Relaxed surfaces of Sn2Nb2O7 (C2/c)

Miller indices refer to the conventional cell with roughly a = 22.9 Å, b = 4.9 Å, c = 5.5 Å, beta = 101.8°. A slab's termination, or an adsorbate's site, needn't be the most stable one. Unless it was free, the lattice is the bulk crystal's, which may come from another functional.

A (31-1) slab (12 Nb, 42 O and 12 Sn atoms), relaxed in r2SCAN+rVV10:
66
Lattice="7.3657 0 0 0.6956 11.8572 0 0 0 26.0909" pbc="T T F"
Sn 1.852 9.851 7.512
O 2.798 5.15 8.119
Sn 2.753 1.555 8.343
O 6.262 4.714 8.47
O 3.195 8.477 8.462
O 2.298 11.65 8.494
O 1.179 2.97 8.593
O 0.437 6.821 8.814
Nb 0.948 4.793 8.855
Nb 4.463 4.897 9.036
O 0.823 9.616 9.323
O 4.127 3.361 9.919
O 5.603 8.52 9.866
Nb 7.413 8.086 10.108
Nb 3.667 8.319 10.204
O 4.415 6.243 10.3
O 2.95 1.015 10.467
Sn 1.805 11.484 10.542
O 1.295 4.881 10.613
O 3.43 10.101 10.72
Sn 5.379 11.518 10.853
O 1.984 7.536 10.964
O 6.889 6.666 11.607
Sn 3.442 2.7 11.826
Sn 7.021 2.823 11.916
O 7.442 9.28 11.888
O 5.169 1.463 12.12
O 5.425 4.201 12.145
O 4.454 8.047 12.336
Nb 5.205 6.045 12.446
Nb 1.447 6.096 12.412
O 3.231 5.674 12.63
O 5.012 10.886 12.879
O 0.636 4.582 13.212
O 2.418 9.794 13.461
Nb 7.81 9.423 13.644
Nb 4.201 9.372 13.679
O 1.194 7.421 13.755
O 7.589 11.267 13.946
O 7.149 2.148 13.971
Sn 5.298 0.787 14.175
O 5.572 6.187 14.203
Sn 1.511 0.911 14.265
O 6.125 8.802 14.483
O 3.665 7.932 15.127
Sn 0.27 3.95 15.238
O 2.218 5.367 15.37
Sn 3.844 3.984 15.549
O 4.354 10.587 15.478
O 2.003 2.596 15.624
O 1.234 9.225 15.791
Nb 1.982 7.149 15.887
Nb 5.602 7.382 15.983
O 0.826 0.25 16.172
O 7.411 6.948 16.225
O 4.826 5.852 16.768
Nb 1.186 10.571 17.054
Nb 4.701 10.675 17.236
O 5.211 8.647 17.277
O 3.774 0.641 17.498
O 3.35 3.818 17.597
O 2.453 6.991 17.629
O 6.752 10.754 17.621
Sn 2.2 2.056 17.747
O 2.851 10.318 17.972
Sn 3.797 5.617 18.579

A (31-1) slab with Sn4O4 beyond the crystal's formula (12 Nb, 46 O and 16 Sn atoms), relaxed in r2SCAN+rVV10:
74
Lattice="7.3657 0 0 0.6956 11.8572 0 0 0 29.5457" pbc="T T F"
Sn 1.987 9.834 7.52
Sn 3.789 0.879 8.469
O 7.457 7.24 8.537
O 3.253 8.463 8.47
O 2.79 11.543 8.532
O 0.953 9.769 9.381
Nb 7.423 8.111 10.007
O 3.175 1.876 10.068
O 5.628 8.898 10.061
Nb 3.69 8.217 10.213
O 4.474 6.529 10.352
Sn 1.905 11.4 10.471
O 1.882 7.527 10.894
O 3.509 10.117 10.857
Sn 5.582 10.894 10.925
O 6.928 6.648 11.473
Sn 6.946 2.762 11.836
Sn 3.499 2.695 11.884
O 5.268 4.161 11.867
O 7.359 9.61 11.911
O 5.213 1.487 12.198
Nb 5.05 6.024 12.192
O 3.096 5.646 12.45
Nb 1.318 6.247 12.448
O 4.369 8.08 12.421
O 5.123 10.856 12.988
O 0.547 4.653 13.076
O 2.34 9.868 13.462
Nb 7.746 9.546 13.687
O 1.178 7.514 13.772
Nb 4.112 9.414 13.755
O 7.17 2.16 13.919
O 5.5 6.207 14.004
Sn 5.251 0.827 14.199
O 7.615 11.342 14.206
Sn 1.498 0.861 14.407
O 6.125 8.768 14.454
Sn 7.561 3.953 15.139
O 3.63 7.903 15.092
Sn 3.808 3.987 15.347
O 2.14 5.329 15.34
O 4.255 10.465 15.542
O 1.889 2.654 15.627
Nb 5.643 7.258 15.791
O 1.211 9.157 15.774
Nb 2.009 7.126 15.859
O 7.414 6.803 16.083
O 1.147 0.161 16.469
O 4.631 5.816 16.558
O 5.386 8.592 17.125
Nb 1.071 10.424 17.097
O 6.659 11.026 17.096
O 3.846 3.327 17.347
Nb 4.705 10.647 17.354
O 2.396 7.061 17.634
O 3.792 0.654 17.678
Sn 2.113 2.053 17.709
Sn 5.56 2.119 17.662
O 2.827 10.024 18.072
Sn 4.173 5.777 18.621
O 6.246 6.554 18.689
O 7.873 9.145 18.652
Sn 0.484 5.271 19.075
O 5.281 10.142 19.193
Nb 6.065 8.454 19.333
O 5.885 2.939 19.478
O 4.126 7.774 19.485
Nb 2.332 8.56 19.538
O 1.436 6.902 20.165
O 6.965 5.129 21.014
O 2.297 9.432 21.008
Sn 5.27 3.935 21.076
O 6.501 8.209 21.076
Sn 0.402 6.837 22.026

A (31-1) slab with Sn4O2 beyond the crystal's formula (24 Nb, 86 O and 28 Sn atoms), relaxed in r2SCAN+rVV10:
138
Lattice="11.8776 0 0 -0.8627 14.706 0 0 0 26.0909" pbc="T T F"
O 5.424 2.77 7.185
Sn 9.715 6.111 7.522
Sn 9.065 13.394 7.549
O 4.39 12.185 8.139
O 4.871 5.143 8.327
Sn 1.442 4.547 8.354
O 8.374 4.702 8.423
Sn 0.817 11.978 8.383
O 3.932 8.823 8.479
O 7.726 12.014 8.488
O 10.919 13.121 8.529
O 2.495 6.443 8.619
Sn 1.023 7.961 8.564
O 2.088 13.674 8.615
O -0.307 6.161 8.682
Nb 4.887 3.161 8.763
O 6.733 0.011 8.908
Sn 2.129 0.956 8.907
O 6.27 7.592 8.923
O 4.265 1.144 8.987
Nb 4.472 6.825 8.963
Nb 4.09 13.977 8.983
O 9.124 7.248 9.122
Nb 4.209 10.568 9.13
O 8.744 14.421 9.35
O 3.012 3.472 9.49
O 8.52 2.23 9.897
O 8.048 9.668 9.981
O 2.673 10.922 10.016
Nb 8.076 4.219 10.143
Nb 7.715 7.844 10.145
Nb 8.119 0.467 10.213
O 6.196 3.276 10.166
O 5.618 10.636 10.328
Nb 7.632 11.576 10.254
O 0.706 4.36 10.423
O 0.253 11.813 10.522
Sn 10.702 13.575 10.598
O 9.872 4.491 10.707
O 4.455 6.546 10.738
O 9.372 11.97 10.742
O 4.054 13.556 10.713
Sn 11.346 2.552 10.826
Sn 11.289 6.045 10.827
Sn 10.968 9.94 10.836
O 7.239 5.844 10.863
O 6.73 13.182 11.015
O 6.629 0.858 11.629
Sn 2.607 3.939 11.618
O 6.266 8.236 11.705
O 8.927 7.779 11.84
Sn 2.225 7.919 11.804
Sn 1.908 11.548 11.906
Sn 2.751 0.43 11.959
O 9.282 0.409 11.957
O 4.068 2.169 11.955
O 1.346 2.187 12.058
O 3.673 9.429 12.062
O 0.875 9.618 12.138
Nb 5.899 2.561 12.346
O 7.847 3.395 12.283
Nb 5.727 6.316 12.42
O 7.364 10.789 12.368
O 5.393 4.465 12.487
Nb 5.449 9.865 12.458
Nb 5.304 13.603 12.483
O 10.214 10.377 12.749
O 4.913 11.808 12.685
O 10.722 2.924 12.845
O 3.757 14.402 13.246
O 4.264 6.949 13.342
O 9.565 5.518 13.406
Nb 9.174 3.723 13.608
Nb 9.029 7.461 13.633
O 9.085 12.861 13.604
Nb 9.442 0.059 13.745
O 7.114 6.537 13.723
Nb 8.752 11.01 13.671
O 6.631 13.931 13.808
O 2.117 0.433 14.033
O 1.726 7.708 13.953
O 10.805 7.897 14.029
O 11.273 0.451 14.136
Sn 0.712 2.19 14.132
O 6.059 2.211 14.134
Sn 0.693 5.778 14.185
Sn 0.376 9.407 14.287
O 5.551 9.547 14.251
O 8.212 9.09 14.386
O 8.712 1.762 14.462
Sn -0.007 13.387 14.473
O 7.748 4.144 15.076
O 7.239 11.482 15.228
Sn 3.995 0.068 15.265
O 5.106 5.356 15.349
Sn 3.51 7.386 15.255
Sn 3.189 11.281 15.264
O 10.424 3.77 15.378
O 10.023 10.78 15.353
O 4.606 12.835 15.384
Sn 3.776 3.751 15.493
O 2.348 5.513 15.569
O 1.895 12.966 15.668
Nb 6.847 5.751 15.837
O 8.86 6.69 15.763
Nb 7.222 2.153 15.878
Nb 6.763 9.482 15.946
Nb 6.402 13.108 15.948
O 8.282 14.05 15.925
O -0.073 6.404 16.075
O 6.43 7.658 16.11
O 6.82 0.39 16.194
O -0.411 13.854 16.601
O 5.734 2.905 16.741
Nb 10.27 6.758 16.961
O 5.355 10.078 16.968
O 11.076 1.476 17.103
Nb 10.388 3.349 17.108
Nb 10.006 10.501 17.128
Sn 1.334 1.664 17.183
O 8.607 2.609 17.183
O 8.208 9.734 17.168
Nb 9.591 14.165 17.328
O 2.907 11.165 17.409
O 0.512 3.652 17.476
Sn 1.578 9.365 17.527
O 0.106 10.883 17.471
O 3.559 4.205 17.562
O 6.753 5.312 17.603
O 10.546 8.503 17.612
Sn 1.784 5.348 17.708
O 6.104 12.624 17.667
Sn 1.158 12.779 17.737
O 9.607 12.183 17.764
O 10.088 5.142 17.952
Sn 5.413 3.932 18.542
Sn 4.763 11.215 18.569
O 9.054 14.556 18.906

A (31-1) slab with Sn4O2 beyond the crystal's formula (24 Nb, 86 O and 28 Sn atoms), relaxed in r2SCAN+rVV10:
138
Lattice="11.8776 0 0 -0.8627 14.706 0 0 0 26.0909" pbc="T T F"
O 5.45 2.737 7.202
Sn 9.703 6.123 7.511
Sn 9.044 13.391 7.544
O 4.383 12.165 8.121
O 4.859 5.117 8.3
Sn 1.456 4.525 8.359
O 8.385 4.702 8.425
Sn 0.798 11.953 8.375
Sn 1.006 7.933 8.544
O 3.958 8.798 8.465
O 7.709 12.009 8.486
O 10.898 13.096 8.517
O -0.315 6.12 8.644
O 2.493 6.423 8.619
O 2.074 13.65 8.615
Nb 4.895 3.149 8.769
Nb 4.475 6.801 8.95
O 6.288 7.541 8.912
O 5.867 14.702 8.905
Sn 2.14 0.894 9.001
O 4.25 1.129 8.976
Nb 4.097 13.956 8.966
Nb 4.208 10.547 9.112
O 9.155 7.229 9.154
O 8.744 14.403 9.358
O 3.021 3.46 9.513
O 8.519 2.226 9.878
O 8.028 9.654 9.955
O 2.658 10.885 9.982
Nb 8.083 4.209 10.14
Nb 7.716 7.825 10.144
Nb 8.114 0.466 10.214
O 6.201 3.281 10.173
Nb 7.619 11.553 10.247
O 5.605 10.636 10.324
O 0.715 4.375 10.422
O 0.247 11.797 10.509
Sn 10.672 13.558 10.582
O 9.896 4.458 10.706
O 4.476 6.51 10.725
O 9.363 11.943 10.74
O 4.05 13.537 10.696
Sn 11.32 2.593 10.826
Sn 11.283 6.065 10.794
Sn 10.958 9.928 10.836
O 7.26 5.833 10.879
O 6.72 13.174 11.021
O 6.62 0.856 11.615
Sn 2.611 3.963 11.622
O 6.259 8.23 11.688
O 8.919 7.798 11.846
Sn 2.244 7.91 11.815
Sn 1.917 11.511 11.879
Sn 2.823 0.448 12.009
O 9.266 0.421 11.955
O 4.076 2.192 11.969
O 1.355 2.221 12.087
O 3.66 9.457 12.064
O 0.879 9.611 12.131
O 7.87 3.378 12.281
Nb 5.917 2.566 12.351
Nb 5.728 6.319 12.42
O 7.365 10.769 12.359
O 5.418 4.467 12.509
Nb 5.452 9.858 12.456
Nb 5.312 13.593 12.465
O 4.928 11.808 12.696
O 10.225 10.364 12.765
O 10.754 2.919 12.882
O 3.724 14.407 13.209
O 4.253 6.962 13.326
O 9.551 5.518 13.394
Nb 9.166 3.733 13.626
Nb 9.026 7.468 13.635
O 9.06 12.859 13.582
Nb 9.424 0.054 13.74
O 7.113 6.557 13.732
Nb 8.75 11.007 13.671
O 6.608 13.948 13.81
O 2.109 0.399 14.004
O 1.721 7.715 13.96
O 10.819 7.869 14.027
O 11.265 0.428 14.122
Sn 0.64 2.172 14.082
O 6.075 2.199 14.136
Sn 0.684 5.815 14.212
O 5.559 9.528 14.245
Sn 0.357 9.416 14.276
O 8.22 9.096 14.403
O 8.721 1.764 14.476
Sn -0.01 13.363 14.469
O 7.758 4.152 15.07
O 7.218 11.493 15.212
Sn 4.021 0.027 15.265
Sn 3.521 7.398 15.255
Sn 3.195 11.261 15.297
O 10.428 3.789 15.394
O 5.115 5.383 15.351
O 10.002 10.816 15.366
O 4.582 12.868 15.385
Sn 3.806 3.768 15.509
O 2.354 5.529 15.582
O 1.885 12.951 15.668
Nb 6.859 5.773 15.844
O 8.873 6.69 15.767
Nb 7.227 2.154 15.877
Nb 6.763 9.501 15.947
O 8.277 14.045 15.918
Nb 6.396 13.117 15.951
O -0.057 6.441 16.109
O 6.45 7.672 16.136
O 6.822 0.394 16.213
O -0.42 13.866 16.578
O 5.734 2.923 16.733
O 5.324 10.097 16.937
Nb 10.27 6.779 16.979
O 11.09 1.491 17.115
Sn 1.323 1.726 17.09
Nb 10.381 3.37 17.125
Nb 10.004 10.525 17.141
O 8.611 2.624 17.186
O 8.19 9.785 17.179
Nb 9.583 14.177 17.322
O 2.915 11.206 17.447
O 0.526 3.676 17.476
Sn 1.595 9.393 17.547
O 0.108 10.903 17.472
O 3.58 4.23 17.574
O 6.769 5.317 17.605
O 10.52 8.529 17.626
Sn 1.802 5.373 17.716
O 6.093 12.624 17.665
Sn 1.145 12.802 17.732
O 9.62 12.209 17.791
O 10.095 5.161 17.97
Sn 5.435 3.935 18.547
Sn 4.776 11.203 18.58
O 9.028 14.59 18.889

A (31-1) slab with Sn4O2 beyond the crystal's formula (24 Nb, 86 O and 28 Sn atoms, net moment 1.1 μB), relaxed in r2SCAN+rVV10:
138
Lattice="11.8776 0 0 -0.8627 14.706 0 0 0 26.0909" pbc="T T F"
O 5.475 2.7 7.211
Sn 9.626 6.11 7.491
Sn 9.084 13.402 7.548
O 4.398 12.152 8.117
Sn 1.455 4.501 8.323
O 4.841 5.092 8.269
Sn 0.963 7.884 8.33
O 8.321 4.689 8.419
O 3.988 8.788 8.449
Sn 0.813 11.928 8.389
O 7.746 12.016 8.486
O 10.922 13.095 8.536
O -0.356 6.075 8.561
O 2.483 6.413 8.597
O 2.087 13.629 8.612
Nb 4.892 3.129 8.762
Sn 2.129 0.877 8.937
Nb 4.46 6.775 8.928
O 6.288 7.502 8.889
O 5.873 14.685 8.909
O 4.248 1.11 8.981
Nb 4.103 13.942 8.973
Nb 4.226 10.534 9.103
O 9.153 7.187 9.186
O 8.759 14.406 9.361
O 3.008 3.436 9.487
O 8.497 2.223 9.874
O 8.006 9.642 9.923
O 2.668 10.863 9.966
Nb 8.065 4.199 10.143
Nb 7.691 7.817 10.134
Nb 8.125 0.453 10.212
O 6.174 3.278 10.187
Nb 7.634 11.548 10.239
O 5.616 10.644 10.325
O 0.7 4.368 10.38
O 0.272 11.793 10.519
Sn 10.702 13.531 10.607
O 9.877 4.46 10.675
Sn 11.26 6.078 10.704
O 4.485 6.462 10.697
O 4.069 13.513 10.703
Sn 11.315 2.585 10.814
Sn 10.961 9.937 10.847
O 9.392 11.897 10.75
O 7.232 5.828 10.899
O 6.753 13.165 11.023
O 6.617 0.844 11.614
Sn 2.593 3.95 11.585
O 6.229 8.228 11.665
O 8.881 7.819 11.851
Sn 2.328 7.886 11.879
Sn 1.974 11.459 11.884
Sn 2.805 0.444 12.001
O 9.268 0.437 11.958
O 4.07 2.181 11.967
O 1.345 2.211 12.068
O 3.653 9.519 12.101
O 0.89 9.605 12.126
Nb 5.909 2.551 12.349
O 7.856 3.371 12.278
Nb 5.719 6.301 12.412
O 7.399 10.746 12.36
O 5.409 4.462 12.54
Nb 5.472 9.864 12.465
Nb 5.317 13.6 12.471
O 4.971 11.808 12.713
O 10.283 10.341 12.833
O 10.736 2.934 12.86
O 3.742 14.392 13.231
O 4.195 6.985 13.258
O 9.507 5.518 13.378
Nb 9.161 3.726 13.62
Nb 9.006 7.462 13.626
O 9.069 12.864 13.551
Nb 9.432 0.069 13.742
O 7.079 6.58 13.731
Nb 8.759 11.025 13.679
O 6.622 13.955 13.813
O 2.118 0.409 14.023
O 1.711 7.721 13.965
O 10.825 7.807 13.99
O 11.271 0.439 14.124
Sn 0.658 2.176 14.09
O 6.073 2.183 14.133
Sn 0.626 5.867 14.207
Sn 0.272 9.44 14.212
O 5.598 9.507 14.24
O 8.249 9.098 14.426
O 8.724 1.776 14.477
Sn 0.008 13.376 14.506
O 7.725 4.161 15.068
Sn 3.518 7.389 15.244
O 7.246 11.498 15.192
Sn 4.026 0.035 15.277
O 5.087 5.429 15.341
O 10.409 3.813 15.388
O 9.993 10.864 15.394
Sn 3.218 11.249 15.387
O 4.602 12.866 15.416
Sn 3.776 3.795 15.484
O 2.329 5.533 15.572
O 1.901 12.958 15.711
O 8.862 6.682 15.766
Nb 7.216 2.167 15.879
Nb 6.844 5.778 15.851
Nb 6.414 13.127 15.948
O 8.304 14.048 15.904
Nb 6.787 9.509 15.957
O -0.068 6.463 16.125
O 6.843 0.397 16.217
O 6.472 7.684 16.168
O -0.408 13.89 16.604
O 5.719 2.92 16.73
O 5.325 10.139 16.905
Nb 10.252 6.792 16.988
O 11.093 1.51 17.109
Nb 10.375 3.384 17.118
Sn 1.335 1.743 17.153
O 8.605 2.641 17.182
O 8.19 9.824 17.202
Nb 10.018 10.551 17.163
Nb 9.586 14.197 17.329
O 0.514 3.697 17.479
O 0.118 10.913 17.494
O 2.957 11.252 17.53
O 3.556 4.231 17.555
O 6.732 5.31 17.605
O 10.49 8.538 17.642
Sn 1.787 5.398 17.702
O 6.157 12.637 17.672
Sn 1.638 9.442 17.76
O 9.638 12.234 17.822
Sn 1.146 12.825 17.768
O 10.08 5.174 17.974
Sn 5.394 3.925 18.543
Sn 4.853 11.216 18.6
O 9.003 14.626 18.88

A (31-1) slab with Sn2 beyond the crystal's formula (24 Nb, 84 O and 26 Sn atoms), relaxed in r2SCAN+rVV10:
134
Lattice="11.8776 0 0 -0.8627 14.706 0 0 0 26.0909" pbc="T T F"
Sn 9.045 13.423 7.516
Sn 9.682 6.123 7.568
O 4.855 4.862 8.097
O 4.438 12.222 8.109
Sn 0.835 12.067 8.318
O 4.612 1.404 8.491
Sn 1.389 4.55 8.491
O 8.344 4.708 8.451
O 2.552 6.367 8.541
O 4.121 8.708 8.459
O 7.758 11.999 8.459
O 10.886 13.099 8.481
O -0.261 6.028 8.607
Sn 1.078 7.924 8.562
O 2.165 13.716 8.579
Nb 4.553 6.704 8.849
O 6.401 7.327 8.843
Nb 3.973 14.048 8.847
O 5.958 14.694 8.809
Nb 4.281 10.543 9.013
Nb 4.725 3.201 9.051
O 9.283 7.166 9.299
O 8.774 14.439 9.33
O 8.427 2.264 9.857
O 3.154 3.542 9.924
O 7.993 9.615 9.895
O 2.726 10.799 9.886
Nb 8.064 0.444 10.11
Nb 8.143 4.2 10.189
Nb 7.732 7.783 10.16
Nb 7.65 11.538 10.214
O 6.101 3.341 10.262
O 5.614 10.644 10.282
O 0.31 11.795 10.443
Sn 10.687 13.587 10.526
O 0.779 4.486 10.564
O 4.544 6.355 10.6
O 4.072 13.705 10.603
O 9.929 4.507 10.692
O 9.397 11.915 10.712
Sn 11.268 6.187 10.79
Sn 10.97 9.974 10.836
Sn 11.407 2.634 10.899
O 7.284 5.816 10.945
O 6.748 13.175 10.964
O 6.631 0.88 11.6
O 6.216 8.209 11.608
Sn 2.28 7.88 11.846
Sn 2.007 11.44 11.798
Sn 2.814 0.508 11.895
O 9.268 0.455 11.897
Sn 2.565 4.035 11.937
O 8.867 7.823 11.901
O 4.09 2.214 12.093
O 1.354 2.278 12.148
O 3.645 9.488 12.073
O 0.901 9.601 12.107
O 7.895 3.383 12.324
O 7.397 10.734 12.327
Nb 5.936 2.545 12.44
Nb 5.745 6.303 12.418
Nb 5.46 9.864 12.413
Nb 5.302 13.617 12.394
O 5.443 4.467 12.589
O 4.953 11.815 12.619
O 10.25 10.362 12.827
O 10.752 2.966 12.904
O 3.726 14.36 13.187
O 4.228 6.964 13.264
O 9.525 5.511 13.472
O 9.035 12.859 13.502
Nb 9.404 0.075 13.651
Nb 9.176 3.709 13.697
Nb 9.018 7.462 13.678
Nb 8.733 11.023 13.673
O 7.082 6.592 13.764
O 6.583 13.943 13.767
O 2.11 0.342 13.943
O 11.251 0.406 13.998
O 1.699 7.725 13.984
O 10.834 7.838 14.018
Sn 0.65 2.112 14.196
O 6.073 2.165 14.194
Sn 0.32 9.447 14.244
O 5.611 9.503 14.19
Sn 0.036 13.291 14.154
Sn 0.593 5.886 14.292
O 8.71 1.74 14.491
O 8.262 9.117 14.482
O 7.73 4.151 15.127
O 7.194 11.51 15.146
Sn 3.071 14.692 15.192
Sn 3.508 7.352 15.254
Sn 3.211 11.139 15.301
O 5.081 5.411 15.379
O 4.55 12.819 15.399
O 10.406 3.621 15.488
O 9.934 10.971 15.491
O 1.822 12.84 15.527
Sn 3.791 3.739 15.565
O 2.29 5.531 15.648
O 8.865 6.682 15.808
O 8.377 13.986 15.829
Nb 6.828 5.788 15.877
Nb 6.746 9.543 15.931
Nb 6.335 13.126 15.902
Nb 7.277 2.176 15.981
O 6.914 0.356 16.234
O -0.126 6.527 16.205
O 6.485 7.711 16.196
O -0.554 13.784 16.167
O 5.705 2.887 16.761
O 5.195 10.16 16.792
Nb 9.753 14.126 17.039
Nb 10.197 6.784 17.078
Nb 10.505 3.278 17.244
O 8.078 9.999 17.248
Nb 9.925 10.622 17.242
O 8.52 2.632 17.282
O 0.435 3.61 17.512
Sn 1.523 9.402 17.529
O 0.048 10.959 17.55
O 2.862 11.298 17.484
O 10.729 1.216 17.6
O 3.592 4.227 17.61
O 6.72 5.327 17.632
O 10.357 8.618 17.632
O 6.134 12.618 17.64
Sn 1.212 12.776 17.6
Sn 1.765 5.259 17.773
O 10.04 5.104 17.982
O 9.623 12.464 17.994
Sn 4.797 11.203 18.523
Sn 5.434 3.903 18.575

A (31-1) slab with Sn2 beyond the crystal's formula (24 Nb, 84 O and 26 Sn atoms, net moment 3.9 μB), relaxed in r2SCAN+rVV10:
134
Lattice="11.8776 0 0 -0.8627 14.706 0 0 0 26.0909" pbc="T T F"
Sn 9.076 13.44 7.515
Sn 9.62 6.13 7.559
O 4.818 4.762 8.086
O 4.441 12.22 8.1
Sn 0.842 12.043 8.337
O 8.303 4.704 8.449
Sn 1.061 7.844 8.38
O 4.12 8.743 8.443
O 4.61 1.366 8.492
Sn 1.362 4.484 8.472
O 2.502 6.299 8.493
O 7.791 12.013 8.459
O 10.9 13.096 8.493
O -0.301 6 8.558
O 2.164 13.691 8.596
Nb 4.518 6.692 8.846
O 6.423 7.365 8.836
Nb 3.968 14.04 8.848
O 5.972 14.677 8.81
Nb 4.287 10.545 9.019
Nb 4.698 3.175 9.068
O 9.294 7.134 9.332
O 8.789 14.449 9.332
O 8.41 2.264 9.852
O 3.093 3.515 9.907
O 8.021 9.625 9.888
O 2.73 10.81 9.899
Nb 8.071 0.431 10.104
Nb 7.699 7.785 10.133
Nb 8.107 4.187 10.182
Nb 7.666 11.529 10.203
O 6.085 3.348 10.286
O 5.637 10.652 10.28
O 0.316 11.804 10.459
Sn 10.705 13.581 10.539
O 0.732 4.476 10.553
O 4.561 6.312 10.59
O 4.088 13.694 10.605
O 9.889 4.504 10.694
Sn 11.194 6.201 10.721
O 9.419 11.896 10.727
Sn 11.376 2.633 10.895
Sn 10.957 9.994 10.859
O 7.261 5.822 10.952
O 6.771 13.176 10.966
O 6.636 0.875 11.598
O 6.209 8.211 11.599
Sn 2.027 11.435 11.807
Sn 2.807 0.511 11.896
O 9.274 0.469 11.902
Sn 2.509 4.049 11.895
O 8.854 7.834 11.914
Sn 2.34 7.878 11.883
O 4.091 2.209 12.075
O 1.339 2.272 12.143
O 3.652 9.524 12.092
O 0.904 9.619 12.128
O 7.881 3.381 12.328
O 7.418 10.734 12.335
Nb 5.929 2.526 12.435
Nb 5.746 6.277 12.405
Nb 5.479 9.86 12.417
Nb 5.313 13.613 12.395
O 5.438 4.463 12.62
O 4.975 11.814 12.626
O 10.733 2.968 12.906
O 10.283 10.348 12.887
O 4.196 6.978 13.204
O 3.745 14.358 13.185
O 9.503 5.512 13.465
O 9.04 12.864 13.471
Nb 9.412 0.094 13.655
Nb 9.165 3.713 13.696
Nb 8.999 7.466 13.674
Nb 8.732 11.049 13.686
O 7.061 6.592 13.756
O 6.597 13.945 13.763
O 2.124 0.348 13.948
O 11.25 0.411 14.016
O 1.697 7.707 13.963
O 10.826 7.802 13.999
Sn 0.656 2.109 14.195
O 6.067 2.151 14.189
Sn 0.261 9.449 14.208
O 5.624 9.492 14.177
Sn 0.092 13.277 14.196
Sn 0.573 5.891 14.283
O 8.705 1.745 14.493
O 8.269 9.115 14.492
O 7.708 4.15 15.125
O 7.217 11.504 15.139
Sn 3.522 7.332 15.232
Sn 3.102 14.693 15.196
O 5.059 5.43 15.364
Sn 3.284 11.125 15.37
O 4.589 12.822 15.397
O 10.391 3.632 15.486
O 9.918 11.014 15.501
O 1.869 12.85 15.538
Sn 3.773 3.745 15.552
O 2.285 5.522 15.632
O 8.841 6.674 15.811
O 8.393 13.978 15.805
Nb 6.812 5.797 15.888
Nb 6.371 13.139 15.908
Nb 7.27 2.189 15.987
Nb 6.779 9.541 15.958
O 6.931 0.356 16.239
O -0.13 6.516 16.192
O 6.457 7.701 16.203
O -0.493 13.811 16.184
O 5.689 2.877 16.759
O 5.184 10.192 16.759
Nb 9.78 14.151 17.022
Nb 10.191 6.781 17.072
Nb 10.51 3.286 17.243
Nb 9.96 10.634 17.245
O 8.507 2.649 17.281
O 8.055 9.961 17.255
O 0.437 3.635 17.495
O 2.902 11.326 17.533
O 10.731 1.254 17.599
O 3.578 4.23 17.598
O 6.687 5.313 17.632
O 10.358 8.583 17.648
O 0.099 11.027 17.598
O 6.175 12.622 17.642
Sn 1.239 12.842 17.619
Sn 1.54 9.482 17.711
Sn 1.759 5.283 17.754
O 10.037 5.106 17.991
O 9.661 12.564 18.005
Sn 4.858 11.196 18.532
Sn 5.402 3.887 18.576
